Relaxed structures from a DFT study of the reaction H2* + O* → OH* + H* on Mo(110) precovered with 10.7 O per nm²

They can include metastable forms and reference structures, such as a clean host or a free molecule. Learned potentials proposed many of the starting structures, and made any amorphous part.

A slab (Mo64O12), relaxed in rev-vdW-DF2 with the first 32 atoms held:
76
Lattice="10.9074 0 0 -3.6358 10.2836 0 0 0 22.5" pbc="T T F"
Mo 0 0 6
Mo 2.727 0 6
Mo 5.454 0 6
Mo 8.181 0 6
Mo -0.909 2.571 6
Mo 1.818 2.571 6
Mo 4.545 2.571 6
Mo 7.272 2.571 6
Mo -1.818 5.142 6
Mo 0.909 5.142 6
Mo 3.636 5.142 6
Mo 6.363 5.142 6
Mo -2.727 7.713 6
Mo 0 7.713 6
Mo 2.727 7.713 6
Mo 5.454 7.713 6
Mo 0.909 1.285 8.226
Mo 3.636 1.285 8.226
Mo 6.363 1.285 8.226
Mo 9.089 1.285 8.226
Mo 0 3.856 8.226
Mo 2.727 3.856 8.226
Mo 5.454 3.856 8.226
Mo 8.181 3.856 8.226
Mo -0.909 6.427 8.226
Mo 1.818 6.427 8.226
Mo 4.545 6.427 8.226
Mo 7.272 6.427 8.226
Mo -1.818 8.998 8.226
Mo 0.909 8.998 8.226
Mo 3.636 8.998 8.226
Mo 6.363 8.998 8.226
Mo 1.88 2.605 10.438
Mo 1.87 10.233 10.424
Mo -0.887 10.28 10.45
Mo 4.604 10.258 10.447
Mo 4.607 2.536 10.451
Mo 7.332 2.515 10.489
Mo -0.857 2.578 10.461
Mo 0.917 5.144 10.47
Mo 3.649 5.134 10.473
Mo 6.372 5.111 10.475
Mo 9.09 5.132 10.476
Mo -0.023 7.712 10.476
Mo 2.707 7.711 10.455
Mo 5.44 7.718 10.497
Mo 8.161 7.73 10.532
Mo -3.578 10.276 10.471
Mo 3.851 1.212 12.54
Mo 9.481 1.329 12.625
Mo 6.539 1.208 12.659
Mo 1.272 1.397 12.657
Mo 2.92 3.778 12.724
Mo 5.59 3.763 12.672
Mo 8.326 3.81 12.736
Mo 0.128 3.86 12.733
Mo -0.949 6.341 12.704
Mo 1.797 6.309 12.709
Mo 4.5 6.303 12.671
Mo 7.211 6.332 12.71
Mo 3.381 8.803 12.719
Mo 0.723 8.944 12.668
Mo 6.01 8.954 12.865
Mo -2.148 9.092 12.882
O 4.534 10.224 13.622
O 0.086 0.109 13.715
O -0.739 8.104 13.808
O 6.891 2.797 13.854
O 1.52 2.936 13.924
O 9.665 2.889 13.915
O 3.155 5.411 13.906
O 5.79 5.38 13.877
O 0.387 5.478 13.936
O 8.554 5.461 13.919
O 7.336 7.943 13.904
O 2.021 7.989 13.907
